Relaxed surfaces of Nb3Rh2B4 (Immm)

Miller indices refer to the conventional cell with roughly a = 3.2 Å, b = 19.7 Å, c = 3.1 Å. A slab's termination, or an adsorbate's site, needn't be the most stable one. Unless it was free, the lattice is the bulk crystal's, which may come from another functional.

A (010) slab with O added as an adsorbate (B16Nb12ORh8), relaxed in RPBE with the first 20 atoms held:
37
Lattice="0 6.8123 0 -6.2552 -3.4062 0 0 0 22.9633" pbc="T T F"
Rh -3.128 0 6.18
Rh 0 0 6.18
Rh -3.128 3.406 6.18
Rh 0 3.406 6.18
Nb -4.691 -1.703 7.605
Nb -4.691 1.703 7.605
Nb -1.564 1.703 7.605
Nb -1.564 5.109 7.605
B -3.128 0 8.419
B 0 0 8.419
B -3.128 3.406 8.419
B 0 3.406 8.419
B -4.691 0 9.316
B -1.564 0 9.316
B -4.691 3.406 9.316
B -1.564 3.406 9.316
Nb -3.128 -1.703 10.232
Nb -3.128 1.703 10.232
Nb 0 1.703 10.232
Nb 0 5.109 10.232
B -4.691 -0.017 11.147
B -1.563 0 11.145
B -4.691 3.426 11.146
B -1.565 3.406 11.145
B -6.251 -3.403 12.047
B -6.254 -0.004 12.044
B -3.129 -0.004 12.044
B -3.132 3.409 12.047
Nb -4.691 1.699 12.826
Nb -1.565 1.7 12.862
Nb -1.562 5.106 12.862
Nb -4.691 -1.697 12.989
Rh -6.233 0.085 14.264
Rh -3.15 0.085 14.264
Rh -6.222 3.324 14.26
Rh -3.161 3.324 14.26
O -4.691 -1.706 14.951

A (010) slab with O added as an adsorbate (B16Nb12ORh8), relaxed in RPBE with the first 20 atoms held:
37
Lattice="0 6.8123 0 -6.2552 -3.4062 0 0 0 22.9633" pbc="T T F"
Rh -3.128 0 6.18
Rh 0 0 6.18
Rh -3.128 3.406 6.18
Rh 0 3.406 6.18
Nb -4.691 -1.703 7.605
Nb -4.691 1.703 7.605
Nb -1.564 1.703 7.605
Nb -1.564 5.109 7.605
B -3.128 0 8.419
B 0 0 8.419
B -3.128 3.406 8.419
B 0 3.406 8.419
B -4.691 0 9.316
B -1.564 0 9.316
B -4.691 3.406 9.316
B -1.564 3.406 9.316
Nb -3.128 -1.703 10.232
Nb -3.128 1.703 10.232
Nb 0 1.703 10.232
Nb 0 5.109 10.232
B -4.692 -0.012 11.156
B -1.563 -0.012 11.156
B -4.692 3.418 11.156
B -1.563 3.418 11.156
B -3.127 0.02 12.03
B -3.127 3.386 12.03
B 0 0 12.059
B 0 3.406 12.059
Nb -4.76 1.703 12.839
Nb -1.493 1.703 12.838
Nb -4.585 -1.703 12.93
Nb -1.67 5.109 12.93
Rh 0 -0.001 14.299
Rh -3.126 0.352 14.322
Rh -3.126 3.054 14.322
Rh 0 3.407 14.299
O -3.132 -1.703 14.538

A (010) slab with CO added as an adsorbate (B16CNb12ORh8), relaxed in RPBE with the first 20 atoms held:
38
Lattice="0 6.8123 0 -6.2552 -3.4062 0 0 0 22.9633" pbc="T T F"
Rh -3.128 0 6.18
Rh 0 0 6.18
Rh -3.128 3.406 6.18
Rh 0 3.406 6.18
Nb -4.691 -1.703 7.605
Nb -4.691 1.703 7.605
Nb -1.564 1.703 7.605
Nb -1.564 5.109 7.605
B -3.128 0 8.419
B 0 0 8.419
B -3.128 3.406 8.419
B 0 3.406 8.419
B -4.691 0 9.316
B -1.564 0 9.316
B -4.691 3.406 9.316
B -1.564 3.406 9.316
Nb -3.128 -1.703 10.232
Nb -3.128 1.703 10.232
Nb 0 1.703 10.232
Nb 0 5.109 10.232
B -4.691 0 11.143
B -1.565 0 11.148
B -4.69 3.406 11.148
B -1.564 3.406 11.143
B -3.129 0 12.045
B 0 0 12.044
B -3.126 3.406 12.045
B 0 3.406 12.041
Nb -4.689 -1.696 12.853
Nb -4.688 1.695 12.853
Nb -1.566 1.71 12.853
Nb -1.567 5.102 12.853
Rh -3.095 0 14.286
Rh -3.16 3.406 14.286
Rh 0 3.407 14.277
Rh 0 6.809 14.409
C -0.002 6.788 16.3
O -0.004 6.776 17.461

A (010) slab with CO added as an adsorbate (B16CNb12ORh8), relaxed in RPBE with the first 20 atoms held:
38
Lattice="0 6.8123 0 -6.2552 -3.4062 0 0 0 22.9633" pbc="T T F"
Rh -3.128 0 6.18
Rh 0 0 6.18
Rh -3.128 3.406 6.18
Rh 0 3.406 6.18
Nb -4.691 -1.703 7.605
Nb -4.691 1.703 7.605
Nb -1.564 1.703 7.605
Nb -1.564 5.109 7.605
B -3.128 0 8.419
B 0 0 8.419
B -3.128 3.406 8.419
B 0 3.406 8.419
B -4.691 0 9.316
B -1.564 0 9.316
B -4.691 3.406 9.316
B -1.564 3.406 9.316
Nb -3.128 -1.703 10.232
Nb -3.128 1.703 10.232
Nb 0 1.703 10.232
Nb 0 5.109 10.232
B -4.691 0 11.143
B -1.568 0 11.147
B -4.691 3.406 11.145
B -1.56 3.406 11.147
B -3.128 0 12.047
B -0.012 0 12.031
B -3.115 3.406 12.032
B 0 3.406 12.047
Nb -4.691 -1.715 12.848
Nb -4.691 1.715 12.848
Nb -1.563 1.703 12.866
Nb -1.563 5.109 12.866
Rh -6.243 0 14.276
Rh -3.136 0 14.277
Rh -6.058 3.406 14.411
Rh -3.322 3.406 14.409
C -4.699 3.407 15.973
O -4.691 3.407 17.151
